Relaxed structures: PbHfO3/Sr0.5Pb0.5HfO3 on Ba0.5Ca0.5HfO3(001)

Each layer is strained to the substrate's lattice, and an alloy is one ordered cell. In a superlattice, the layers' middles were held while the interfaces relaxed.

Bulk PbHfO3, strained in its (001) plane, started from a⁻a⁻c⁺ tilts (PbHfO3), relaxed in r2SCAN:
{"group": "Pnma", "cell": {"a": 5.774, "b": 8.268, "c": 5.774}, "sites": [["Hf", "4a", 0, 0, 0], ["O", "4c", 0.007, 0.25, 0.0613], ["O", "8d", 0.2142, 0.0314, 0.7139], ["Pb", "4c", 0.013, 0.75, 0.4974]]}

Bulk PbHfO3, strained in its (001) plane, started from a⁻a⁻c⁻ tilts (PbHfO3), relaxed in r2SCAN:
{"group": "C2/c", "cell": {"a": 10.088, "b": 5.774, "c": 5.774, "beta": 124.6}, "sites": [["Hf", "4d", 0.25, 0.25, 0.5], ["O", "4e", 0, 0.2965, 0.25], ["O", "8f", 0.231, 0.0441, 0.1871], ["Pb", "4e", 0, 0.2597, 0.75]]}

Bulk Sr0.5Pb0.5HfO3, strained in its (001) plane, started from a⁻a⁻c⁺ tilts (Sr0.5Pb0.5HfO3), relaxed in r2SCAN:
{"group": "P2_1/m", "cell": {"a": 5.774, "b": 8.221, "c": 5.774, "beta": 90.0}, "sites": [["Hf", "2a", 0, 0, 0], ["Hf", "2d", 0.5, 0, 0.5], ["O", "2e", 0.0651, 0.75, 0.0132], ["O", "2e", 0.4353, 0.75, 0.5067], ["O", "4f", 0.2202, 0.0392, 0.2801], ["O", "4f", 0.2875, 0.0293, 0.7872], ["Pb", "2e", 0.0057, 0.25, 0.5143], ["Sr", "2e", 0.4958, 0.25, 0.0226]]}

Bulk Sr0.5Pb0.5HfO3, strained in its (001) plane, started from a⁻a⁻c⁻ tilts (Sr0.5Pb0.5HfO3), relaxed in r2SCAN:
{"group": "P2/c", "cell": {"a": 5.774, "b": 5.774, "c": 8.266, "beta": 90.3}, "sites": [["Hf", "2c", 0, 0.5, 0], ["Hf", "2d", 0.5, 0, 0], ["O", "2e", 0, 0.451, 0.75], ["O", "2f", 0.5, 0.0465, 0.75], ["O", "4g", 0.2094, 0.2095, 0.0223], ["O", "4g", 0.2962, 0.2966, 0.4802], ["Pb", "2e", 0, 0.0098, 0.75], ["Sr", "2f", 0.5, 0.4959, 0.75]]}

A superlattice of the two layers (24 Hf, 72 O, 17 Pb and 7 Sr atoms), relaxed in r2SCAN:
120
Lattice="5.774 0 0 0 5.774 0 0 0 49.4553" pbc="T T T"
O 4.104 1.205 0.176
O 4.555 4.098 0.219
Pb 2.921 0.21 2.053
O 2.622 2.757 2.064
Pb 5.728 3.099 2.073
O 0.271 5.655 2.063
O 4.119 1.224 3.916
O 4.542 4.111 3.912
Hf 0.003 0.039 4.144
Hf 2.882 2.922 4.146
O 1.289 1.592 4.405
O 1.598 4.479 4.398
Pb 2.876 0.145 6.198
O 3.25 2.807 6.205
Pb 0.009 3.035 6.2
O 5.412 5.688 6.204
O 1.235 1.65 8.008
O 1.652 4.537 8.008
Hf 0 0 8.268
Hf 2.887 2.887 8.268
O 4.122 1.237 8.528
O 4.539 4.124 8.528
O 0.354 0.04 10.335
Pb 5.759 2.812 10.335
O 2.533 2.927 10.335
Pb 2.902 5.699 10.335
O 4.122 1.237 12.142
O 4.539 4.124 12.142
Hf 0 0 12.402
Hf 2.887 2.887 12.402
O 1.235 1.65 12.662
O 1.652 4.537 12.662
Pb 2.872 0.075 14.469
O 3.241 2.847 14.469
Pb 0.015 2.962 14.469
O 5.42 5.734 14.469
O 1.276 1.605 16.269
O 1.61 4.491 16.275
Hf 0.002 0.029 16.53
Hf 2.883 2.913 16.528
O 4.121 1.229 16.764
O 4.54 4.115 16.766
Pb 2.921 0.198 18.624
O 2.614 2.764 18.612
Pb 5.728 3.086 18.602
O 0.279 5.662 18.613
O 4.104 1.205 20.499
O 4.555 4.098 20.457
Hf 0.004 0.04 20.697
Hf 2.876 2.926 20.693
O 1.31 1.573 20.983
O 1.619 4.497 20.971
Sr 2.858 0.157 22.747
O 3.265 2.843 22.74
Pb 5.765 3.078 22.727
O 5.401 5.645 22.743
O 1.297 1.594 24.494
O 1.653 4.536 24.544
Hf 0.004 0.028 24.804
Hf 2.876 2.889 24.795
O 4.115 1.226 25.034
O 4.513 4.149 25.103
Pb 5.726 2.903 26.845
Sr 2.908 5.654 26.848
O 0.371 0.001 26.853
O 2.532 2.949 26.851
O 4.504 4.156 28.591
O 4.111 1.227 28.667
Hf 5.773 0.016 28.908
Hf 2.883 2.889 28.907
O 1.283 1.606 29.225
O 1.65 4.536 29.16
Sr 2.861 0.133 30.96
O 3.267 2.852 30.961
Pb 0.028 2.996 30.958
O 5.394 5.68 30.96
O 1.271 1.617 32.691
O 1.66 4.545 32.772
Hf 0 0 33.013
Hf 2.887 2.887 33.013
O 4.114 1.229 33.254
O 4.503 4.157 33.335
O 0.376 0.076 35.068
Pb 5.741 2.804 35.068
O 2.513 2.926 35.068
Sr 2.912 5.643 35.068
O 4.503 4.157 36.802
O 4.114 1.229 36.883
Hf 0 0 37.124
Hf 2.887 2.887 37.124
O 1.271 1.617 37.446
O 1.66 4.545 37.365
Sr 2.862 0.131 39.179
O 3.261 2.848 39.179
Pb 0.033 2.97 39.179
O 5.398 5.698 39.179
O 1.28 1.608 40.913
O 1.654 4.538 40.981
Hf 0 0.01 41.229
Hf 2.884 2.888 41.231
O 4.114 1.229 41.475
O 4.503 4.157 41.549
O 0.373 0.016 43.283
O 2.527 2.945 43.286
Pb 5.726 2.88 43.29
Sr 2.909 5.652 43.287
O 4.513 4.149 45.031
O 4.116 1.227 45.1
Hf 0.005 0.025 45.329
Hf 2.876 2.889 45.339
O 1.295 1.595 45.643
O 1.654 4.537 45.591
Sr 2.859 0.157 47.386
O 3.266 2.842 47.394
Pb 5.766 3.076 47.405
O 5.401 5.645 47.39
O 1.312 1.571 49.151
O 1.617 4.495 49.162
Hf 0.003 0.041 49.434
Hf 2.876 2.927 49.438
